Relaxed structures: Fm-3m PbTe(100) on Fm-3m PbS(100)

4 cells of PbTe(100) on 5 of PbS(100), with [01-1] along [01-3]; the film is strained by +2.1% and +2.1% in the plane and −0.1% along its normal. The learned potential PET-MAD placed the film on the substrate, for up to three pairs of terminations. DFT then relaxed up to 6 Å on each side of the interface, with the rest of the substrate held and the rest of the film rigid, and the same atoms of each slab alone.

The interface (68 Pb, 40 S and 28 Te atoms), relaxed in r2SCAN+rVV10:
136
Lattice="4.2033 8.4066 0 -8.4066 4.2033 0 0 0 57.6" pbc="T T F"
Pb -2.097 2.104 7
S -8.4 4.211 7.047
S -4.197 4.211 7.047
S 0.006 4.211 7.047
Pb -6.3 6.307 7
Pb -2.097 6.307 7
Pb 2.106 6.307 7
S -4.197 8.414 7.047
S 0.006 8.414 7.047
Pb -2.097 10.511 7
S -2.096 2.099 9.778
Pb -4.201 4.201 9.822
Pb 0.003 4.201 9.822
S -6.3 6.302 9.778
S -2.096 6.302 9.778
S 2.107 6.302 9.778
Pb -4.201 8.404 9.822
Pb 0.003 8.404 9.822
S -2.096 10.505 9.778
Pb -4.201 12.607 9.822
S 0 0 12.931
Pb -2.102 2.102 12.931
S -4.203 4.203 12.931
S 0 4.203 12.931
Pb -6.305 6.305 12.931
Pb -2.102 6.305 12.931
Pb 2.102 6.305 12.931
S -4.203 8.407 12.931
S 0 8.407 12.931
Pb -2.102 10.508 12.931
Pb 0 0 15.903
S -2.102 2.102 15.903
Pb -4.203 4.203 15.903
Pb 0 4.203 15.903
S -6.305 6.305 15.903
S -2.102 6.305 15.903
S 2.102 6.305 15.903
Pb -4.203 8.407 15.903
Pb 0 8.407 15.903
S -2.102 10.508 15.903
S 0 0 18.875
Pb -2.102 2.102 18.875
S -4.203 4.203 18.875
S 0 4.203 18.875
Pb -6.305 6.305 18.875
Pb -2.102 6.305 18.875
Pb 2.102 6.305 18.875
S -4.203 8.407 18.875
S 0 8.407 18.875
Pb -2.102 10.508 18.875
Pb 0 0 21.847
S -2.102 2.102 21.847
Pb -4.203 4.203 21.847
Pb 0 4.203 21.847
S -6.305 6.305 21.847
S -2.102 6.305 21.847
S 2.102 6.305 21.847
Pb -4.203 8.407 21.847
Pb 0 8.407 21.847
S -2.102 10.508 21.847
Pb -2.111 2.071 24.919
Pb -6.309 6.306 24.89
Pb -2.105 6.328 24.929
Pb 2.071 6.298 24.927
S -0.006 8.393 24.872
Pb -2.078 10.496 24.925
S -4.185 4.21 24.986
S -0.037 4.205 24.983
S -4.205 8.431 24.98
S -4.202 12.581 24.991
S -6.321 6.322 27.615
S -2.109 2.072 27.734
Pb -0.07 4.111 27.787
Pb -4.159 4.239 27.775
S -2.128 6.341 27.819
S 2.069 6.296 27.772
Pb 0.018 8.389 27.795
Pb -4.262 8.457 27.788
S -2.071 10.522 27.766
Pb -4.137 12.541 27.772
Pb -2.834 6.973 31.02
Pb -5.201 3.01 31.144
Te -2.049 3.975 31.087
Pb 1.31 5.245 31.084
Te -6.223 6.033 31.121
Te 0.09 8.169 31.109
Te -4.122 10.344 31.089
Pb -0.853 0.877 31.178
Te -0.981 0.837 34.245
Te -5.18 2.92 34.238
Pb -1.994 4.009 34.19
Te 1.132 5.039 34.197
Pb -6.18 6.113 34.181
Te -3.063 7.136 34.202
Pb -4.095 10.273 34.194
Pb 0.091 8.205 34.267
Pb -0.965 0.831 37.513
Pb -5.168 2.933 37.513
Te -2.016 3.984 37.513
Pb 1.137 5.035 37.513
Te -6.219 6.085 37.513
Pb -3.066 7.136 37.513
Te 0.086 8.187 37.513
Te -4.117 10.289 37.513
Te -0.965 0.831 40.762
Te -5.168 2.933 40.762
Pb -2.016 3.984 40.762
Te 1.137 5.035 40.762
Pb -6.219 6.085 40.762
Te -3.066 7.136 40.762
Pb 0.086 8.187 40.762
Pb -4.117 10.289 40.762
Pb -0.965 0.831 44.012
Pb -5.168 2.933 44.012
Te -2.016 3.984 44.012
Pb 1.137 5.035 44.012
Te -6.219 6.085 44.012
Pb -3.066 7.136 44.012
Te 0.086 8.187 44.012
Te -4.117 10.289 44.012
Te -0.97 0.815 47.33
Te -5.173 2.916 47.33
Te 1.132 5.018 47.33
Te -3.072 7.119 47.33
Pb -2.01 3.978 47.426
Pb -6.213 6.08 47.426
Pb 0.092 8.182 47.426
Pb -4.111 10.283 47.426
Pb -0.978 0.858 50.379
Pb -5.181 2.959 50.379
Pb 1.124 5.061 50.379
Pb -3.079 7.163 50.379
Te -2.026 3.971 50.524
Te -6.229 6.072 50.524
Te 0.076 8.174 50.524
Te -4.127 10.276 50.524

The strained slab of Fm-3m PbTe(100) alone (28 Pb and 28 Te atoms), relaxed in r2SCAN+rVV10:
56
Lattice="4.2033 8.4066 0 -8.4066 4.2033 0 0 0 33.6" pbc="T T F"
Te -2.02 3.917 7.045
Te 0.169 8.147 7.048
Te -4.128 10.223 7.048
Te -6.143 6.052 7.05
Pb -1.084 0.917 7.174
Pb -5.092 3.083 7.178
Pb 1.215 5.188 7.173
Pb -3.187 7.224 7.174
Te -0.922 0.788 10.229
Te -5.138 2.89 10.231
Pb -1.974 3.977 10.159
Te 1.166 4.991 10.229
Pb -6.193 6.071 10.162
Te -3.026 7.096 10.229
Pb 0.113 8.175 10.163
Pb -4.075 10.284 10.158
Pb -0.94 0.842 13.544
Pb -5.143 2.943 13.544
Te -1.991 3.994 13.544
Pb 1.162 5.045 13.544
Te -6.194 6.096 13.544
Pb -3.042 7.147 13.544
Te 0.111 8.198 13.544
Te -4.093 10.299 13.544
Te -0.94 0.842 16.793
Te -5.143 2.943 16.793
Pb -1.991 3.994 16.793
Te 1.162 5.045 16.793
Pb -6.194 6.096 16.793
Te -3.042 7.147 16.793
Pb 0.111 8.198 16.793
Pb -4.093 10.299 16.793
Pb -0.94 0.842 20.043
Pb -5.143 2.943 20.043
Te -1.991 3.994 20.043
Pb 1.162 5.045 20.043
Te -6.194 6.096 20.043
Pb -3.042 7.147 20.043
Te 0.111 8.198 20.043
Te -4.093 10.299 20.043
Te -0.945 0.825 23.361
Te -5.149 2.927 23.361
Te 1.156 5.028 23.361
Te -3.047 7.13 23.361
Pb -1.985 3.989 23.456
Pb -6.188 6.09 23.456
Pb 0.117 8.192 23.456
Pb -4.087 10.294 23.456
Pb -0.953 0.868 26.409
Pb -5.156 2.97 26.409
Pb 1.149 5.071 26.409
Pb -3.055 7.173 26.409
Te -2.001 3.981 26.555
Te -6.204 6.083 26.555
Te 0.101 8.184 26.555
Te -4.103 10.286 26.555
